Relaxed structures from a DFT study of the reaction H* + H* → H2(g) (recombinative desorption) at two bonded surface atoms (Ga-H and N-H) on otherwise clean GaN(10-10)

They can include metastable forms and reference structures, such as a clean host or a free molecule. Learned potentials proposed many of the starting structures, and made any amorphous part.

A slab (Ga48H18N48), relaxed in r2SCAN+rVV10 with the first 48 atoms held:
114
Lattice="12.7076 0 0 0 10.3482 0 0 0 22.5" pbc="T T F"
H 0 4.658 6
H 3.177 4.658 6
H 6.354 4.658 6
H 9.531 4.658 6
H 0 9.832 6
H 3.177 9.832 6
H 6.354 9.832 6
H 9.531 9.832 6
H 0 2.281 6.529
H 3.177 2.281 6.529
H 6.354 2.281 6.529
H 9.531 2.281 6.529
H 0 7.455 6.529
H 3.177 7.455 6.529
H 6.354 7.455 6.529
H 9.531 7.455 6.529
Ga 0 0 7.483
Ga 3.177 0 7.483
Ga 6.354 0 7.483
Ga 9.531 0 7.483
N 0 1.949 7.483
N 3.177 1.949 7.483
N 6.354 1.949 7.483
N 9.531 1.949 7.483
Ga 0 5.174 7.483
Ga 3.177 5.174 7.483
Ga 6.354 5.174 7.483
Ga 9.531 5.174 7.483
N 0 7.123 7.483
N 3.177 7.123 7.483
N 6.354 7.123 7.483
N 9.531 7.123 7.483
Ga 1.589 2.587 8.4
Ga 4.765 2.587 8.4
Ga 7.942 2.587 8.4
Ga 11.119 2.587 8.4
N 1.589 4.536 8.4
N 4.765 4.536 8.4
N 7.942 4.536 8.4
N 11.119 4.536 8.4
Ga 1.589 7.761 8.4
Ga 4.765 7.761 8.4
Ga 7.942 7.761 8.4
Ga 11.119 7.761 8.4
N 1.589 9.71 8.4
N 4.765 9.71 8.4
N 7.942 9.71 8.4
N 11.119 9.71 8.4
N 1.598 1.932 10.224
N 4.765 1.922 10.213
N 7.933 1.931 10.224
N 11.119 1.926 10.222
Ga 1.588 5.128 10.244
Ga 4.765 5.139 10.232
Ga 7.943 5.128 10.243
Ga 11.119 5.131 10.249
N 1.589 7.094 10.221
N 4.765 7.1 10.221
N 7.942 7.094 10.221
N 11.119 7.096 10.221
Ga 1.588 10.316 10.243
Ga 4.765 10.31 10.244
Ga 7.943 10.316 10.243
Ga 11.119 10.308 10.245
Ga 0.005 2.584 11.108
Ga 3.202 2.569 11.143
Ga 6.329 2.569 11.142
Ga 9.526 2.584 11.108
Ga 0 7.761 11.107
Ga 3.174 7.771 11.099
Ga 6.357 7.771 11.099
Ga 9.531 7.761 11.107
N 0.003 4.522 11.168
N 3.19 4.516 11.159
N 6.341 4.516 11.16
N 9.528 4.522 11.168
N 0.001 9.697 11.161
N 3.174 9.7 11.158
N 6.356 9.7 11.158
N 9.53 9.697 11.161
N 0.001 1.906 13
N 3.202 1.929 12.997
N 6.329 1.929 12.997
N 9.53 1.907 13
Ga 3.142 5.123 13.022
Ga 6.389 5.123 13.022
N 0.002 7.076 12.999
N 3.176 7.068 12.992
N 6.355 7.068 12.992
N 9.529 7.076 12.998
Ga 0.002 5.129 13.096
Ga 9.529 5.129 13.094
Ga 0 10.308 13.086
Ga 3.173 10.333 13.081
Ga 6.358 10.333 13.081
Ga 9.531 10.308 13.086
Ga 1.605 2.71 13.63
Ga 7.926 2.71 13.63
Ga 11.119 2.723 13.637
Ga 1.591 7.904 13.631
Ga 4.765 7.913 13.597
Ga 7.94 7.904 13.63
Ga 11.119 7.898 13.635
N 1.597 4.509 13.896
N 4.765 4.495 13.863
N 7.934 4.509 13.896
N 11.119 4.515 13.898
N 1.591 9.692 13.885
N 4.765 9.69 13.857
N 7.94 9.692 13.885
N 11.119 9.688 13.888
Ga 4.766 2.521 14.036
H 4.765 4.817 14.831
H 4.765 2.121 15.529
